Relaxed point defects in BaNiSi2 (Cmcm)

Each is one defect in a periodic cell, named by the atoms that it adds and removes. Nearby atoms may have rearranged, and its site needn't be the most stable one. Unless it was free, the lattice is the bulk crystal's, which may come from another functional.

One Ba vacancy (Ba11Ni12Si24), relaxed in r2SCAN:
47
Lattice="-5.7948 -6.256 6.6405 5.7948 -6.256 6.6405 -23.1792 0 13.2809" pbc="T T T"
Si -1.953 -2.403 2.902
Ni -1.927 -3.46 4.981
Ba -7.727 -0.621 4.988
Si -3.869 -3.889 6.241
Si -9.677 -2.32 7.036
Si -5.795 -2.386 7.058
Ba -2.067 -5.645 8.301
Ni -11.59 -2.826 8.301
Ni -7.734 -2.775 8.301
Si -3.842 -8.659 9.543
Si 0 -8.596 9.544
Si -13.502 -2.32 9.566
Si -11.59 -3.887 10.37
Si -7.72 -3.889 10.36
Ba -5.795 -6.735 11.292
Ni -3.868 -9.715 11.621
Ni 0 -9.676 11.612
Ba -9.657 -6.877 11.628
Ni -13.516 -3.46 11.62
Ba -19.317 -0.621 11.613
Si -5.795 -10.143 12.872
Si -1.926 -10.145 12.881
Si -15.464 -3.923 12.86
Si -11.59 -3.94 12.878
Si -7.707 -8.576 13.676
Si -21.226 -2.403 13.699
Ba -3.727 -11.901 14.941
Ni -9.65 -9.031 14.941
Ba -17.384 -5.709 14.941
Ba -13.538 -5.656 14.941
Ni -23.179 -2.799 14.941
Ni -19.301 -2.826 14.941
Si -15.472 -8.576 16.206
Si -11.59 -8.642 16.183
Si -9.664 -10.145 17.001
Si -23.179 -3.94 17.004
Si -19.304 -3.923 17.023
Ni -15.458 -9.715 18.261
Ni -11.59 -9.676 18.27
Ba -21.247 -6.877 18.254
Ba -17.384 -6.735 18.591
Si -13.51 -10.179 19.5
Si -19.338 -8.659 20.339
Si -23.179 -8.596 20.338
Ba -15.436 -11.912 21.582
Ni -21.262 -9.082 21.582
Si -21.259 -10.179 23.663

One Ni vacancy (Ba12Ni11Si24), relaxed in r2SCAN:
47
Lattice="-5.7948 -6.256 6.6405 5.7948 -6.256 6.6405 -23.1792 0 13.2809" pbc="T T T"
Si -1.911 -2.346 2.888
Ni -1.936 -3.448 4.977
Ba -7.733 -0.621 4.978
Si -3.868 -3.905 6.234
Si 0 -3.93 6.216
Si -9.664 -2.334 7.052
Ba -5.795 -5.68 8.301
Ba -1.935 -5.638 8.301
Ni -11.59 -2.822 8.301
Ni -7.73 -2.796 8.301
Si -3.884 -8.602 9.528
Si -13.516 -2.334 9.549
Si 0 -8.6 9.555
Si -11.59 -3.93 10.385
Si -7.721 -3.905 10.367
Ni -3.859 -9.704 11.618
Ni 0 -9.696 11.622
Ba -9.652 -6.877 11.619
Ba -5.795 -6.853 11.647
Ni -13.525 -3.448 11.624
Ba -19.322 -0.621 11.623
Si -1.927 -10.161 12.874
Si -15.451 -3.893 12.866
Si -11.59 -8.595 13.696
Si -7.721 -8.59 13.693
Si -21.268 -2.346 13.713
Si -17.384 -2.344 13.687
Ba -3.86 -11.894 14.941
Ni -9.654 -9.052 14.941
Ba -17.384 -5.638 14.941
Ba -13.506 -5.62 14.941
Ni -19.309 -2.818 14.941
Si -15.458 -8.59 16.189
Si -11.59 -8.595 16.186
Si -9.663 -10.161 17.008
Si -23.179 -3.875 17.006
Si -19.318 -3.893 17.016
Ba -17.384 -6.853 18.235
Ni -15.449 -9.704 18.265
Ni -11.59 -9.696 18.261
Ba -21.241 -6.877 18.263
Si -17.384 -10.131 19.517
Si -13.523 -10.149 19.507
Si -19.296 -8.602 20.354
Ba -15.468 -11.876 21.582
Ni -21.254 -9.074 21.582
Si -21.246 -10.149 23.656

One Si vacancy (Ba12Ni12Si23), relaxed in r2SCAN:
47
Lattice="-5.7948 -6.256 6.6405 5.7948 -6.256 6.6405 -23.1792 0 13.2809" pbc="T T T"
Si -1.925 -2.329 2.908
Ni -1.919 -3.477 4.975
Ba -7.721 -0.61 4.966
Si -3.88 -3.791 6.224
Si -9.634 -2.3 7.035
Ba -5.795 -5.59 8.26
Ba -1.935 -5.62 8.293
Ni -11.59 -2.78 8.288
Ni -7.759 -2.807 8.333
Si -3.87 -8.585 9.548
Si -13.511 -2.35 9.545
Si 0 -8.584 9.57
Si -11.59 -3.923 10.37
Si -7.691 -3.912 10.377
Ni 0 -9.794 11.576
Ni -3.876 -9.733 11.616
Ba -9.663 -6.866 11.606
Ba -5.795 -6.857 11.607
Ni -13.528 -3.451 11.614
Ba -19.307 -0.628 11.619
Si -5.795 -10.151 12.863
Si -1.915 -10.047 12.865
Si -11.59 -3.973 12.869
Si -15.451 -3.914 12.889
Si -7.751 -8.556 13.675
Si -21.248 -2.348 13.688
Ba -3.86 -11.876 14.934
Ba -17.384 -5.624 14.929
Ni -23.179 -2.812 14.923
Ni -9.625 -9.063 14.974
Ba -13.553 -5.631 14.964
Ni -19.317 -2.792 14.961
Si -11.59 -8.657 16.127
Si -15.463 -8.606 16.185
Si -9.694 -10.168 17.017
Si -23.179 -3.923 16.999
Si -19.331 -3.915 17.03
Ni -15.446 -9.707 18.254
Ni -11.59 -9.679 18.284
Ba -21.256 -6.884 18.259
Ba -17.384 -6.887 18.261
Si -13.523 -10.17 19.529
Si -19.315 -8.604 20.329
Si -23.179 -8.582 20.352
Ba -15.421 -11.887 21.604
Ni -21.247 -9.048 21.601
Si -21.232 -10.171 23.671
